Relaxed surfaces of Sc3SbTe2 (Immm)

Miller indices refer to the conventional cell with roughly a = 4.2 Å, b = 5.9 Å, c = 12.6 Å. A slab's termination, or an adsorbate's site, needn't be the most stable one. Unless it was free, the lattice is the bulk crystal's, which may come from another functional.

A (105) slab (4 Sb, 12 Sc and 8 Te atoms), relaxed in RPBE:
24
Lattice="5.9393 0 0 -2.9696 12.2969 0 0 0 22.928" pbc="T T F"
Te 0.001 7.422 7.238
Sc 2.971 7.804 7.657
Sb 2.971 10.537 7.995
Sc 0.001 10.175 8.33
Te 2.97 0.834 8.865
Sc 0.001 0.82 9.259
Te -0.001 3.701 9.642
Sc 2.968 3.463 10.068
Sb 2.971 6.434 10.088
Sc 0.001 6.656 10.278
Sc 2.968 9.262 10.924
Te -0.001 9.569 11.051
Te 2.971 12.181 11.877
Sc 2.971 0.19 12.004
Sc -0.001 2.796 12.65
Sb 2.969 3.018 12.84
Sc 2.971 5.989 12.86
Te 0.001 5.752 13.286
Sc -0.001 8.633 13.669
Te 2.969 8.618 14.063
Sc 2.968 11.574 14.598
Sb -0.001 11.213 14.933
Sc 2.968 1.648 15.271
Te -0.001 2.03 15.69

A (105) slab with O added as an adsorbate (1 O, 8 Sb, 24 Sc and 16 Te atoms), relaxed in RPBE with the first 24 atoms held:
49
Lattice="11.8785 0 0 -2.9696 12.2969 0 0 0 22.928" pbc="T T F"
Te 0.001 7.422 5.988
Te 5.941 7.422 5.988
Sc 2.971 7.804 6.407
Sc 8.91 7.804 6.407
Sb 2.971 10.537 6.745
Sb 8.91 10.537 6.745
Sc 0.001 10.175 7.08
Sc 5.941 10.175 7.08
Te 2.97 0.834 7.615
Te 8.91 0.834 7.615
Sc 0.001 0.82 8.009
Sc 5.94 0.82 8.009
Te -0.001 3.701 8.392
Te 5.938 3.701 8.392
Sc 2.968 3.463 8.818
Sc 8.907 3.463 8.818
Sb 2.971 6.434 8.838
Sb 8.91 6.434 8.838
Sc 0.001 6.656 9.028
Sc 5.94 6.656 9.028
Sc 2.968 9.262 9.674
Sc 8.908 9.262 9.674
Te -0.001 9.569 9.801
Te 5.938 9.569 9.801
Te 2.98 12.185 10.646
Te 8.905 12.228 10.648
Sc 2.984 0.056 10.706
Sc 8.904 0.184 10.717
Sc 5.971 2.803 11.391
Sc -0.055 2.888 11.416
Sb 2.958 2.851 11.468
Sb 8.898 3.016 11.576
Sc 8.916 5.98 11.627
Te 5.929 5.767 12.027
Te 0.008 5.869 12.041
Sc 5.955 8.652 12.43
Sc 0.004 8.876 12.508
Sc 2.952 5.428 12.811
Te 2.962 8.558 12.769
Te 8.927 8.652 12.812
Sc 2.931 11.553 13.373
Sc 8.943 11.609 13.373
Sb 5.938 11.242 13.665
Sb 0 11.563 13.724
Sc 8.9 1.677 14.022
Sc 2.967 2.458 14.213
Te 6.005 2.045 14.424
Te -0.081 2.087 14.429
O 2.966 4.388 14.369

A (105) slab (8 Sb, 24 Sc and 16 Te atoms), relaxed in RPBE with the first 24 atoms held:
48
Lattice="11.8785 0 0 -2.9696 12.2969 0 0 0 22.928" pbc="T T F"
Te 0.001 7.422 5.988
Te 5.941 7.422 5.988
Sc 2.971 7.804 6.407
Sc 8.91 7.804 6.407
Sb 2.971 10.537 6.745
Sb 8.91 10.537 6.745
Sc 0.001 10.175 7.08
Sc 5.941 10.175 7.08
Te 2.97 0.834 7.615
Te 8.91 0.834 7.615
Sc 0.001 0.82 8.009
Sc 5.94 0.82 8.009
Te -0.001 3.701 8.392
Te 5.938 3.701 8.392
Sc 2.968 3.463 8.818
Sc 8.907 3.463 8.818
Sb 2.971 6.434 8.838
Sb 8.91 6.434 8.838
Sc 0.001 6.656 9.028
Sc 5.94 6.656 9.028
Sc 2.968 9.262 9.674
Sc 8.908 9.262 9.674
Te -0.001 9.569 9.801
Te 5.938 9.569 9.801
Te 2.972 12.183 10.628
Te 8.911 12.182 10.627
Sc 2.972 0.195 10.738
Sc 8.912 0.196 10.74
Sc -0.004 2.799 11.395
Sc 5.934 2.8 11.393
Sb 2.966 3.018 11.593
Sb 8.905 3.018 11.592
Sc 2.973 5.985 11.605
Sc 8.912 5.985 11.61
Te 0.002 5.751 12.04
Te 5.943 5.754 12.04
Sc -0.002 8.632 12.42
Sc 5.936 8.635 12.42
Te 2.967 8.615 12.814
Te 8.906 8.619 12.812
Sc 2.968 11.571 13.348
Sc 8.908 11.576 13.348
Sb -0.001 11.221 13.678
Sb 5.939 11.221 13.677
Sc 2.965 1.655 14.029
Sc 8.908 1.653 14.025
Te -0.001 2.03 14.442
Te 5.934 2.027 14.441
